Relaxed point defects in Sc2Se3 (Fddd)

Each is one defect in a periodic cell, named by the atoms that it adds and removes. Nearby atoms may have rearranged, and its site needn't be the most stable one. Unless it was free, the lattice is the bulk crystal's, which may come from another functional.

One interstitial H atom (HSc24Se36, charge +1), loosely relaxed in r2SCAN:
61
Lattice="0 -10.8794 0 0 -5.4397 11.5431 -11.5876 -5.4397 0" pbc="T T T"
Sc -10.653 -14.959 0.844
Se -10.583 -12.274 1.014
Se -2.865 -12.261 1.025
Se -6.819 -12.21 1.033
Sc -6.749 -9.521 0.968
Se -10.665 -6.766 1.006
Se -6.739 -6.833 1.027
Se -2.943 -6.77 1.018
Sc -2.919 -4.076 0.972
Se -8.68 -14.956 2.907
H -7.149 -14.957 2.912
Sc -4.832 -12.21 2.878
Sc -0.968 -12.243 2.931
Sc -8.717 -12.139 2.936
Se -8.675 -9.519 2.902
Se -4.861 -9.519 2.903
Se -0.797 -9.519 2.902
Sc -8.72 -6.896 2.869
Sc -4.826 -6.824 2.928
Sc -0.97 -6.799 2.876
Se -4.856 -4.082 2.902
Se -1.041 -4.082 2.903
Se -10.584 -17.641 4.793
Se -10.666 -12.274 4.798
Se -2.946 -12.271 4.786
Se -6.741 -12.204 4.78
Sc -6.748 -9.517 4.837
Se -6.82 -6.832 4.77
Se -2.865 -6.777 4.783
Sc -2.922 -4.082 4.835
Sc -10.649 -14.956 4.958
Sc -8.692 -17.684 6.767
Se -8.728 -14.983 6.809
Se -4.812 -14.934 6.784
Sc -4.839 -12.241 6.761
Se -8.656 -9.494 6.78
Se -4.865 -9.547 6.781
Se -0.943 -9.495 6.809
Sc -0.985 -6.791 6.765
Se -1.02 -4.104 6.782
Sc -10.63 -9.519 8.615
Se -10.597 -17.678 8.673
Se -6.792 -17.681 8.675
Sc -10.627 -14.959 8.731
Sc -6.761 -14.961 8.663
Sc -2.922 -14.957 8.685
Se -10.67 -12.239 8.675
Se -6.736 -12.241 8.674
Se -2.939 -12.24 8.673
Sc -6.758 -9.524 8.686
Sc -2.924 -9.522 8.665
Se -2.88 -6.8 8.673
Se -0.946 -14.982 10.542
Se -8.729 -9.499 10.538
Sc -8.692 -17.678 10.58
Se -8.657 -14.984 10.57
Se -4.865 -14.935 10.567
Sc -4.837 -12.239 10.587
Se -4.813 -9.545 10.567
Se -1.022 -9.498 10.566
Sc -0.985 -6.81 10.582

One interstitial H atom (HSc24Se36, charge -1), loosely relaxed in r2SCAN:
61
Lattice="0 -10.8794 0 0 -5.4397 11.5431 -11.5876 -5.4397 0" pbc="T T T"
Sc -10.878 -14.765 1.03
Se -2.846 -12.266 0.999
Se -6.753 -12.213 1
Se -10.408 -12.052 1.003
Sc -6.753 -9.518 0.974
Se -6.726 -6.829 0.984
Se -10.681 -6.668 0.986
Se -3.012 -6.745 0.953
Sc -2.894 -4.076 0.971
H -0.726 -8.156 1.235
Sc -0.938 -6.99 2.666
Se -8.791 -14.94 2.85
Sc -8.694 -6.771 2.827
Sc -0.93 -12.306 2.913
Sc -8.662 -12.244 2.925
Sc -4.809 -12.245 2.861
Se -8.631 -9.5 2.894
Se -4.853 -9.522 2.883
Sc -4.819 -6.798 2.91
Se -4.801 -4.085 2.88
Se -1.002 -4.139 2.86
Se -1.015 -9.672 3.154
Se -10.685 -12.303 4.72
Se -2.84 -6.798 4.713
Se -10.54 -17.691 4.771
Sc -10.603 -14.983 4.823
Se -2.935 -12.313 4.777
Se -6.698 -12.195 4.776
Sc -6.746 -9.505 4.797
Se -6.799 -6.811 4.755
Sc -2.876 -4.119 4.766
Sc -8.676 -17.684 6.737
Se -4.8 -14.934 6.75
Sc -4.818 -12.242 6.734
Sc -0.963 -6.814 6.697
Se -1.003 -4.125 6.747
Se -8.716 -14.995 6.785
Se -8.646 -9.495 6.768
Se -4.879 -9.549 6.785
Se -0.915 -9.502 6.805
Se -6.768 -17.687 8.643
Sc -6.749 -14.967 8.626
Sc -2.914 -14.979 8.642
Se -10.656 -12.245 8.639
Se -6.738 -12.245 8.638
Se -2.931 -12.244 8.645
Sc -10.615 -9.522 8.626
Sc -2.9 -9.519 8.627
Se -2.859 -6.81 8.634
Se -10.574 -17.68 8.651
Sc -10.608 -14.962 8.696
Sc -6.787 -9.524 8.709
Se -8.628 -14.983 10.535
Se -0.971 -14.999 10.466
Se -4.866 -14.934 10.53
Sc -4.848 -12.238 10.55
Se -4.797 -9.545 10.533
Se -1.007 -9.487 10.542
Sc -8.655 -17.695 10.574
Se -8.776 -9.487 10.56
Sc -0.956 -6.797 10.569

One interstitial H atom (HSc48Se72, atomic moments summing to 0.7 μB), loosely relaxed in r2SCAN:
121
Lattice="-7.7251 -5.4397 11.5431 7.7251 -5.4397 11.5431 3.8625 10.8794 11.5431" pbc="T T T"
Sc -0.981 -1.381 2.944
Se 0.999 -1.342 4.792
Sc 0.959 1.352 4.815
Sc 2.89 -1.366 6.758
Se 2.856 1.328 6.78
Se -0.929 1.383 6.776
Se -2.894 -1.36 8.627
Sc 4.814 -4.07 8.694
Se 0.993 -1.363 8.673
Se 4.791 -1.363 8.678
Sc 0.963 1.35 8.698
Se 0.93 4.071 8.671
Se -0.933 -4.108 10.554
Se 2.858 -4.055 10.557
Se 6.815 -4.097 10.58
Se -4.861 -4.034 10.563
Sc 2.886 -1.364 10.585
Se 2.922 1.33 10.557
Se -1.003 1.368 10.552
Se 2.858 6.818 10.559
Sc -6.723 -4.206 12.532
Sc 0.96 -4.082 12.523
Sc -2.896 1.348 12.519
Sc 4.805 1.357 12.526
Sc 0.955 6.79 12.525
Se -2.962 -1.354 12.56
Se 0.986 -1.384 12.55
Se 4.778 -1.345 12.571
Se 4.854 4.046 12.558
Se 0.92 4.093 12.554
Se -4.866 -4.083 14.427
Se -0.938 -4.087 14.44
Se 2.854 -4.08 14.442
Se 6.815 -4.08 14.411
Sc -0.961 -1.372 14.402
Se -1.014 1.345 14.441
Se 2.912 1.354 14.446
Sc 2.882 4.072 14.41
Se 2.859 6.793 14.44
Sc -0.968 -6.809 14.469
Sc -4.769 -1.4 14.541
Sc 2.867 -1.363 14.47
Sc 6.665 -1.35 14.489
Se 6.702 1.347 14.453
Sc -0.975 4.071 14.466
Sc 6.745 4.071 14.474
Se -2.928 -6.824 16.339
Se 0.999 -6.779 16.328
Se 4.789 -6.822 16.326
Se -2.868 -1.356 16.333
Se 0.911 -1.389 16.327
Se 8.639 -1.389 16.304
Se 0.99 4.102 16.325
Se 4.776 4.053 16.327
Sc 0.957 -4.084 16.359
Se 4.821 -1.341 16.365
Sc -2.911 1.353 16.36
Sc 4.802 1.367 16.372
Sc 0.961 6.794 16.356
Sc 2.897 -6.799 18.277
Se -0.937 -4.067 18.33
Se 2.857 -4.107 18.321
Sc -0.964 -1.378 18.311
Sc 6.76 -1.365 18.312
Se -1.013 1.318 18.32
Se 6.716 1.328 18.332
Se -4.8 1.381 18.33
Se 2.921 1.382 18.332
Sc 2.885 4.078 18.295
Se -0.926 6.823 18.331
Se 2.861 6.774 18.322
Se 6.797 6.82 18.33
Se 1.015 -6.802 20.213
Sc -2.906 -4.084 20.187
Sc 0.96 -4.079 20.235
Sc 4.836 -4.068 20.172
Se -2.873 -1.369 20.213
Se 0.924 -1.366 20.216
Se 4.859 -1.364 20.215
Sc -2.9 1.348 20.24
Sc 0.956 1.358 20.188
Sc 4.82 1.358 20.247
Sc 8.681 1.35 20.189
Se -2.935 4.076 20.214
Se 0.988 4.08 20.22
Se 4.782 4.077 20.213
Se 8.728 4.086 20.227
Sc 0.979 6.782 20.234
Sc 4.824 6.794 20.185
Sc 2.982 -6.787 22.047
Se -1.015 -4.06 22.097
Se 2.942 -4.108 22.087
Sc -0.979 -1.37 22.134
Sc 6.756 -1.377 22.136
Se -0.938 1.325 22.101
Se 6.787 1.32 22.102
Se 2.85 1.379 22.101
Sc 2.89 4.073 22.135
Sc 10.617 4.056 22.131
H 0.045 -7.672 23.259
Se 0.893 -6.647 23.999
Se 0.915 -1.35 24.101
Se 4.853 -1.402 24.099
Sc 0.962 1.349 24.068
Se 0.993 4.045 24.107
Se 8.73 4.049 24.102
Se -2.924 4.061 24.109
Se 4.788 4.103 24.1
Sc 2.878 -1.374 25.947
Se 2.902 -4.135 25.963
Se 2.86 1.344 25.984
Se -0.936 1.352 25.997
Se 6.788 1.356 25.987
Sc -0.947 4.041 25.986
Sc 6.756 4.078 25.952
Se 4.772 -1.407 27.857
Se 0.993 -1.339 27.873
Sc 0.971 1.355 27.908
Sc 2.894 -1.364 29.839
Se 2.861 1.333 29.878
Sc 4.839 1.355 31.721

One interstitial Ag atom (AgSc48Se72, charge +1), relaxed in r2SCAN:
121
Lattice="-7.7251 -5.4397 11.5431 7.7251 -5.4397 11.5431 3.8625 10.8794 11.5431" pbc="T T T"
Se 1.009 -1.33 4.779
Sc 0.998 1.365 4.843
Sc 2.904 -1.361 6.741
Se 2.874 1.334 6.783
Se -0.928 1.389 6.772
Se 0.995 -1.359 8.649
Sc -2.896 -4.08 8.678
Se -2.93 -1.359 8.652
Se 4.786 -1.363 8.674
Sc 0.959 1.367 8.686
Se 0.931 4.08 8.659
Se -4.857 -4.054 10.533
Se -0.939 -4.1 10.533
Se 2.823 -4.055 10.518
Se 6.833 -4.102 10.517
Se 2.924 1.342 10.548
Se -1.003 1.387 10.541
Se 2.867 6.819 10.542
Sc 2.868 -1.341 10.566
Ag 4.836 -4.083 12.449
Sc -6.716 -4.078 12.519
Sc 0.915 -4.079 12.518
Se -2.932 -1.335 12.542
Sc -2.896 1.357 12.512
Sc 4.829 1.409 12.507
Se 0.93 4.085 12.542
Se 4.862 4.076 12.546
Sc 0.964 6.751 12.5
Se 0.998 -1.388 12.554
Se 4.789 -1.288 12.552
Se -4.852 -4.079 14.443
Se -0.945 -4.078 14.443
Sc -0.978 -1.352 14.409
Sc 6.789 -1.321 14.423
Se -0.999 1.358 14.431
Se 2.932 1.369 14.43
Se 6.726 1.375 14.429
Sc 2.896 4.079 14.41
Se 2.867 6.79 14.42
Sc -0.973 -6.804 14.456
Se 2.83 -4.081 14.452
Se 6.824 -4.079 14.456
Sc -4.819 -1.351 14.458
Sc 2.876 -1.328 14.481
Sc -0.97 4.067 14.458
Sc 6.762 4.094 14.46
Sc 2.915 9.488 14.477
Se -2.929 -6.824 16.319
Se 0.992 -6.777 16.323
Se 4.786 -6.827 16.305
Se 0.921 -1.39 16.324
Se 8.669 -1.38 16.327
Se -2.864 -1.333 16.322
Se 4.871 -1.326 16.308
Sc -2.9 1.359 16.348
Se 1.001 4.108 16.315
Se 4.79 4.06 16.317
Sc 0.962 6.796 16.33
Sc 0.933 -4.083 16.383
Sc 4.831 1.371 16.355
Sc 2.901 -6.791 18.284
Se -0.937 -4.057 18.33
Se 2.857 -4.104 18.316
Sc -0.97 -1.357 18.291
Sc 6.761 -1.358 18.287
Se -1.001 1.33 18.315
Se 6.726 1.336 18.318
Se -4.792 1.387 18.315
Se 2.936 1.386 18.315
Sc 2.894 4.074 18.281
Se -0.922 6.828 18.3
Se 2.853 6.776 18.298
Se 6.793 6.827 18.309
Sc 4.795 6.794 20.135
Se 1.004 -6.799 20.199
Sc -2.894 -4.073 20.192
Sc 0.971 -4.078 20.237
Sc 4.828 -4.079 20.174
Se -2.864 -1.356 20.206
Se 0.93 -1.359 20.204
Se 4.861 -1.361 20.197
Sc -2.891 1.358 20.223
Sc 0.967 1.361 20.173
Sc 4.829 1.359 20.228
Sc 8.693 1.357 20.172
Se -2.92 4.084 20.19
Se 0.997 4.083 20.196
Se 4.791 4.081 20.197
Se 8.735 4.084 20.211
Sc 8.692 6.796 20.197
Sc 2.903 -6.798 22.115
Se 2.935 -4.108 22.087
Se -0.998 -4.047 22.097
Sc -0.961 -1.352 22.12
Sc 6.751 -1.362 22.116
Se -0.928 1.336 22.084
Se 6.799 1.331 22.087
Se 2.863 1.394 22.084
Sc 2.89 4.082 22.111
Sc 10.654 4.059 22.103
Sc 0.969 1.363 24.05
Se 1.006 -6.83 24.089
Se 4.864 -1.392 24.088
Se 0.928 -1.328 24.088
Se 8.731 4.009 24.088
Se -2.931 4.109 24.095
Se 1.001 4.056 24.086
Se 4.788 4.112 24.086
Sc 2.895 -1.359 25.942
Sc -0.955 4.078 25.949
Se 2.931 -4.079 25.971
Se 6.788 1.348 25.961
Se -0.93 1.366 25.971
Se 2.864 1.362 25.969
Sc 6.732 4.049 25.958
Se 4.792 -1.388 27.855
Se 1.001 -1.328 27.858
Sc 0.968 1.363 27.883
Sc 2.9 -1.364 29.819
Se 2.865 1.334 29.851
Sc 4.86 1.367 31.679

One interstitial Be atom (BeSc48Se72, charge +2), relaxed in r2SCAN:
121
Lattice="-7.7251 -5.4397 11.5431 7.7251 -5.4397 11.5431 3.8625 10.8794 11.5431" pbc="T T T"
Se 1.034 -1.372 4.803
Sc 0.98 1.328 4.883
Sc 2.928 -1.385 6.78
Se 2.858 1.313 6.786
Se -0.93 1.367 6.781
Se -2.936 -1.365 8.641
Sc -2.893 -4.081 8.663
Sc 4.827 -4.088 8.674
Se 1.003 -1.374 8.663
Se 4.81 -1.371 8.68
Sc 0.963 1.349 8.71
Se 0.927 4.072 8.667
Se -4.865 -4.065 10.521
Se -0.931 -4.117 10.527
Se 2.858 -4.076 10.536
Se 6.804 -4.107 10.538
Sc 2.896 -1.376 10.579
Se 2.934 1.315 10.557
Se -1.006 1.37 10.553
Se 2.839 6.857 10.569
Sc -6.733 -4.113 12.447
Sc 0.947 -4.114 12.433
Se -2.938 -1.366 12.542
Sc -2.903 1.329 12.521
Sc 4.835 1.353 12.503
Se 4.86 4.035 12.546
Se 0.921 4.106 12.542
Sc 0.944 6.764 12.493
Se 1.02 -1.436 12.556
Se 4.792 -1.352 12.554
Be 4.826 -5.182 14.42
Se -4.926 -4.099 14.437
Se -0.873 -4.108 14.419
Se 2.891 -4.144 14.416
Se 6.759 -4.137 14.439
Sc -0.969 -1.395 14.4
Sc 6.748 -1.286 14.399
Se -0.993 1.318 14.433
Se 2.924 1.34 14.43
Se 6.727 1.363 14.435
Sc 2.902 4.016 14.394
Se 2.86 6.732 14.411
Sc -4.832 -1.373 14.459
Sc 2.907 -1.311 14.465
Sc -0.98 3.992 14.461
Sc 6.76 4.087 14.456
Sc 3.103 9.316 14.459
Se 4.78 -6.732 16.19
Se -2.928 -6.837 16.321
Se -2.861 -1.369 16.311
Se 0.938 -1.433 16.31
Se 8.632 -1.432 16.306
Se 4.863 -1.347 16.31
Sc -2.913 1.327 16.348
Se 4.787 4.041 16.308
Se 1.002 4.108 16.311
Sc 0.974 6.766 16.345
Se 0.957 -6.809 16.35
Sc 0.932 -4.111 16.412
Sc 4.829 1.357 16.365
Sc 2.877 -6.779 18.315
Se -0.935 -4.068 18.325
Se 2.855 -4.109 18.313
Sc -0.973 -1.366 18.286
Sc 6.759 -1.37 18.297
Se -1.011 1.32 18.311
Se 6.72 1.323 18.318
Se -4.798 1.371 18.325
Se 2.928 1.375 18.308
Sc 2.9 4.065 18.274
Se 2.852 6.778 18.285
Se 6.799 6.808 18.311
Se -0.908 6.856 18.279
Se 0.999 -6.804 20.201
Sc -2.9 -4.086 20.191
Sc 0.961 -4.076 20.248
Sc 4.83 -4.079 20.188
Se -2.871 -1.375 20.206
Se 0.926 -1.369 20.199
Se 4.852 -1.365 20.203
Sc -2.895 1.338 20.229
Sc 0.956 1.347 20.165
Sc 4.818 1.356 20.226
Sc 8.685 1.353 20.176
Se -2.928 4.075 20.19
Se 0.977 4.08 20.166
Se 4.786 4.076 20.194
Se 8.724 4.078 20.214
Sc 4.83 6.792 20.153
Sc 2.898 -6.804 22.121
Se -1.006 -4.066 22.093
Se 2.931 -4.12 22.093
Sc -0.968 -1.368 22.121
Sc 6.744 -1.377 22.12
Se -0.933 1.32 22.084
Se 6.792 1.335 22.103
Se 2.85 1.378 22.077
Sc 2.855 4.062 22.07
Sc 10.641 4.096 22.077
Sc 0.964 1.334 24.049
Se -2.89 4.069 24.045
Se 4.753 4.069 24.049
Se 0.987 -6.875 24.089
Se 0.923 -1.351 24.085
Se 4.86 -1.417 24.095
Se 0.996 4.041 24.08
Se 8.734 4.15 24.202
Sc 2.886 -1.379 25.943
Sc 6.549 3.868 25.932
Sc -0.928 4.067 25.944
Se 2.917 -4.102 25.974
Se 2.862 1.349 25.966
Se 6.787 1.287 25.978
Se -0.934 1.356 25.973
Sc 2.859 4.056 25.998
Se 0.994 -1.352 27.862
Se 4.785 -1.417 27.854
Sc 0.969 1.336 27.885
Sc 2.89 -1.377 29.817
Se 2.86 1.319 29.852
Sc 4.827 1.352 31.69

One interstitial Cl atom (ClSc24Se36, charge -1), relaxed in r2SCAN:
61
Lattice="0 -10.8794 0 0 -5.4397 11.5431 -11.5876 -5.4397 0" pbc="T T T"
Sc -10.535 -14.977 0.978
Se -10.576 -12.289 1.02
Se -6.829 -12.222 1.028
Se -2.826 -12.143 0.995
Sc -6.868 -9.531 0.952
Se -10.612 -6.805 1.042
Se -6.696 -6.84 1.015
Sc -2.947 -3.887 1.025
Se -2.955 -6.409 1.254
Se -4.882 -9.459 2.837
Se -0.926 -9.47 2.829
Se -8.709 -14.972 2.934
Sc -8.688 -12.242 2.942
Sc -4.816 -12.166 2.872
Sc -0.967 -12.203 2.92
Se -8.677 -9.529 2.928
Sc -8.682 -6.807 2.878
Sc -0.941 -6.713 2.919
Se -0.992 -3.992 2.95
Sc -4.863 -6.688 2.998
Se -4.826 -3.964 2.975
Se -10.604 -17.662 4.76
Sc -10.702 -14.968 4.778
Se -10.662 -12.275 4.811
Se -6.7 -12.185 4.787
Se -2.925 -12.218 4.792
Sc -6.697 -9.509 4.789
Se -6.808 -6.812 4.809
Se -2.861 -6.733 4.823
Sc -2.882 -4.023 4.894
Sc -8.726 -17.729 6.728
Se -8.848 -15.046 6.685
Se -8.566 -9.544 6.706
Se -4.75 -14.921 6.846
Sc -4.805 -12.255 6.791
Se -4.83 -9.55 6.781
Se -1 -9.517 6.762
Sc -1.002 -6.819 6.778
Se -1.041 -4.148 6.883
Sc -6.946 -14.874 8.456
Sc -10.461 -9.651 8.497
Se -10.599 -17.773 8.633
Se -6.848 -17.706 8.595
Se -10.595 -12.367 8.588
Sc -10.688 -15.061 8.659
Se -2.899 -12.274 8.665
Se -6.67 -12.235 8.709
Sc -2.917 -9.561 8.692
Sc -6.704 -9.524 8.701
Se -2.837 -6.837 8.753
Sc -2.915 -14.994 9.013
Se -5.344 -15.198 10.332
Se -0.522 -15.196 10.411
Sc -8.694 -17.708 10.534
Se -8.791 -15.019 10.513
Se -8.629 -9.509 10.537
Se -4.777 -9.662 10.584
Se -1.013 -9.555 10.584
Sc -0.837 -6.901 10.561
Sc -4.668 -12.493 10.705
Cl -2.965 -14.278 11.438

One interstitial Cl atom (ClSc24Se36, charge +1), relaxed in r2SCAN:
61
Lattice="0 -10.8794 0 0 -5.4397 11.5431 -11.5876 -5.4397 0" pbc="T T T"
Sc -10.452 -14.909 0.937
Sc -6.719 -9.313 1.038
Se -2.911 -6.701 1.049
Sc -2.859 -4.006 1.017
Se -10.491 -12.187 1.077
Se -2.851 -12.18 1.054
Se -10.661 -6.747 1.109
Se -6.69 -6.707 1.065
Cl -6.737 -11.912 1.197
Se -0.843 -9.455 2.87
Se -8.609 -9.44 2.939
Se -4.827 -9.411 2.937
Sc -0.953 -6.755 2.867
Se -4.808 -3.957 2.895
Se -0.989 -4.024 2.94
Sc -0.932 -12.165 2.972
Sc -4.706 -12.12 2.979
Sc -8.688 -6.719 2.96
Sc -4.808 -6.687 2.968
Se -8.694 -14.867 3.057
Sc -8.743 -12.161 3.104
Se -10.676 -12.191 4.839
Se -2.882 -12.186 4.843
Se -6.662 -12.122 4.807
Se -6.76 -6.736 4.834
Se -2.855 -6.719 4.791
Sc -2.92 -4.017 4.808
Se -10.577 -17.59 4.852
Sc -10.631 -14.905 4.869
Sc -6.717 -9.426 4.878
Sc -8.645 -17.605 6.787
Se -8.729 -14.921 6.846
Se -4.761 -14.868 6.814
Sc -4.774 -12.172 6.801
Se -8.631 -9.4 6.815
Se -0.925 -9.449 6.807
Sc -1.053 -6.76 6.754
Se -1.057 -4.067 6.756
Se -4.88 -9.484 6.875
Sc -10.744 -9.444 8.517
Se -10.72 -12.215 8.631
Se -6.773 -17.598 8.715
Sc -10.638 -14.89 8.721
Sc -6.726 -14.888 8.665
Sc -2.897 -14.906 8.748
Se -6.627 -12.215 8.664
Se -2.864 -12.191 8.702
Sc -2.869 -9.474 8.664
Se -2.87 -6.738 8.722
Se -10.545 -17.653 8.754
Sc -6.817 -9.481 8.832
Se -9.033 -10.556 10.211
Sc -8.688 -17.466 10.577
Se -8.615 -14.851 10.606
Se -4.853 -14.879 10.619
Se -0.897 -14.908 10.575
Sc -4.755 -12.183 10.604
Se -4.671 -9.513 10.565
Se -0.965 -9.418 10.595
Sc -0.979 -6.731 10.637
Se -7.807 -19.819 11.424

One interstitial N atom (NSc24Se36, charge -1), loosely relaxed in r2SCAN:
61
Lattice="0 -10.8794 0 0 -5.4397 11.5431 -11.5876 -5.4397 0" pbc="T T T"
Sc -2.877 -4.085 0.95
Se -10.553 -12.37 1.031
Se -2.862 -12.269 0.993
Se -6.779 -12.131 0.987
Sc -6.782 -9.458 0.955
Se -10.734 -6.91 0.955
Se -6.723 -6.764 0.989
Se -2.941 -6.771 0.99
Sc -10.596 -15.105 1.053
N -9.446 -15.554 2.686
Sc -4.809 -12.199 2.84
Sc -8.77 -6.623 2.832
Sc -0.974 -12.266 2.92
Sc -8.705 -12.04 2.918
Se -4.869 -9.48 2.874
Se -1.005 -9.541 2.869
Se -8.648 -9.424 2.891
Sc -4.842 -6.772 2.906
Sc -0.97 -6.848 2.85
Se -4.733 -4.054 2.867
Se -0.996 -4.099 2.881
Se -8.023 -14.53 3.447
Sc -10.418 -15.005 4.52
Se -10.687 -12.281 4.739
Se -10.608 -17.688 4.815
Se -2.934 -12.271 4.772
Se -6.67 -12.114 4.78
Sc -6.755 -9.435 4.803
Se -6.802 -6.772 4.769
Se -2.868 -6.775 4.76
Sc -2.879 -4.088 4.806
Sc -8.71 -17.678 6.744
Se -0.915 -9.505 6.744
Sc -0.956 -6.845 6.716
Se -8.756 -15.008 6.826
Se -4.792 -14.922 6.767
Sc -4.81 -12.229 6.755
Se -8.645 -9.491 6.778
Se -4.866 -9.538 6.776
Se -1.001 -4.133 6.774
Sc -6.781 -14.962 8.627
Se -10.659 -12.249 8.645
Sc -10.628 -9.536 8.645
Sc -2.863 -9.516 8.586
Se -2.877 -6.803 8.628
Se -10.589 -17.697 8.683
Se -6.8 -17.679 8.664
Sc -10.655 -14.98 8.665
Sc -2.892 -14.969 8.683
Se -6.726 -12.234 8.65
Se -2.923 -12.241 8.659
Sc -6.758 -9.514 8.693
Se -8.672 -14.992 10.546
Se -0.942 -15.003 10.526
Se -4.876 -14.912 10.537
Se -4.772 -9.538 10.523
Se -1.017 -9.503 10.529
Sc -0.985 -6.8 10.547
Sc -8.687 -17.692 10.596
Sc -4.83 -12.226 10.569
Se -8.719 -9.509 10.558

One interstitial N atom (NSc24Se36, charge +1, atomic moments summing to 1.4 μB), loosely relaxed in r2SCAN:
61
Lattice="0 -10.8794 0 0 -5.4397 11.5431 -11.5876 -5.4397 0" pbc="T T T"
Sc -6.778 -9.453 0.94
Sc -2.869 -4.089 0.924
Se -10.545 -12.354 1.046
Se -2.866 -12.271 0.974
Se -6.806 -12.165 1.017
Se -10.699 -6.877 0.96
Se -6.745 -6.761 1
Se -2.938 -6.78 0.979
Sc -10.594 -15.074 1.061
N -9.417 -15.503 2.802
Sc -4.793 -12.179 2.842
Sc -0.988 -6.842 2.836
Sc -8.788 -6.659 2.849
Sc -0.987 -12.294 2.889
Sc -8.716 -11.963 2.938
Se -1.016 -9.557 2.855
Se -4.867 -9.468 2.861
Se -8.654 -9.394 2.884
Sc -4.834 -6.765 2.895
Se -0.993 -4.115 2.867
Se -4.736 -4.041 2.863
Se -7.956 -14.552 3.367
Sc -10.619 -15.064 4.64
Se -10.668 -12.344 4.736
Se -10.644 -17.72 4.805
Se -2.924 -12.267 4.762
Se -6.676 -12.104 4.781
Sc -6.734 -9.438 4.814
Se -6.825 -6.776 4.759
Se -2.868 -6.774 4.758
Sc -2.868 -4.084 4.815
Sc -8.72 -17.693 6.743
Se -8.741 -15.003 6.716
Se -0.925 -9.501 6.74
Sc -0.966 -6.822 6.722
Se -4.772 -14.915 6.768
Sc -4.798 -12.221 6.75
Se -8.641 -9.491 6.779
Se -4.863 -9.524 6.774
Se -0.989 -4.125 6.777
Sc -10.642 -14.973 8.647
Sc -6.759 -14.962 8.606
Se -10.651 -12.262 8.637
Se -6.715 -12.239 8.644
Sc -2.881 -9.526 8.602
Se -2.863 -6.808 8.643
Se -10.589 -17.694 8.68
Se -6.809 -17.683 8.659
Sc -2.873 -14.974 8.699
Se -2.924 -12.251 8.663
Sc -10.621 -9.55 8.658
Sc -6.755 -9.518 8.701
Se -8.661 -14.986 10.516
Se -4.881 -14.922 10.538
Se -4.777 -9.533 10.536
Se -0.995 -9.509 10.514
Sc -8.697 -17.688 10.584
Se -0.917 -14.999 10.559
Sc -4.834 -12.223 10.57
Se -8.72 -9.505 10.583
Sc -0.967 -6.802 10.554

One interstitial N atom (NSc24Se36, atomic moments summing to 0.7 μB), loosely relaxed in r2SCAN:
61
Lattice="0 -10.8794 0 0 -5.4397 11.5431 -11.5876 -5.4397 0" pbc="T T T"
Se -2.796 -11.413 0.599
Sc -10.625 -14.988 0.948
Se -10.592 -12.302 1.001
Se -6.785 -12.236 0.989
Sc -6.793 -9.545 0.972
Se -6.773 -6.858 1.006
Se -10.739 -6.818 0.996
Se -2.981 -6.766 0.993
Sc -2.977 -4.012 1.088
N -2.995 -12.853 1.733
Sc -1.157 -12.377 2.841
Sc -4.751 -12.32 2.834
Se -0.993 -9.587 2.828
Sc -1.022 -6.846 2.822
Se -8.77 -15.015 2.877
Sc -8.688 -12.29 2.914
Se -8.693 -9.573 2.878
Se -4.912 -9.566 2.9
Sc -8.752 -6.859 2.869
Sc -4.869 -6.857 2.903
Se -1.011 -4.163 2.933
Se -4.891 -4.164 2.96
Se -10.71 -12.356 4.73
Se -10.649 -17.708 4.75
Sc -10.677 -15.047 4.793
Se -2.946 -12.315 4.85
Se -6.738 -12.25 4.767
Sc -6.794 -9.569 4.802
Se -6.843 -6.88 4.757
Se -2.898 -6.829 4.765
Sc -2.946 -4.143 4.84
Sc -8.733 -17.705 6.699
Sc -4.879 -12.24 6.742
Sc -0.988 -6.828 6.693
Se -8.782 -15.021 6.761
Se -4.828 -14.943 6.781
Se -4.892 -9.552 6.783
Se -8.669 -9.507 6.762
Se -0.968 -9.512 6.787
Se -1.028 -4.138 6.758
Se -10.603 -12.26 8.544
Se -10.603 -17.698 8.649
Se -6.827 -17.68 8.638
Sc -6.821 -14.959 8.603
Sc -10.617 -9.529 8.581
Sc -10.661 -15.011 8.683
Sc -2.921 -14.929 8.657
Se -6.769 -12.228 8.663
Se -2.973 -12.222 8.679
Sc -6.777 -9.514 8.68
Sc -2.932 -9.504 8.66
Se -2.866 -6.784 8.655
Sc -0.825 -6.779 10.435
Se -8.69 -15.009 10.536
Se -4.938 -14.895 10.49
Se -0.896 -14.923 10.474
Se -8.744 -9.513 10.523
Sc -8.699 -17.699 10.571
Sc -4.879 -12.215 10.584
Se -4.818 -9.512 10.575
Se -1.061 -9.427 10.585
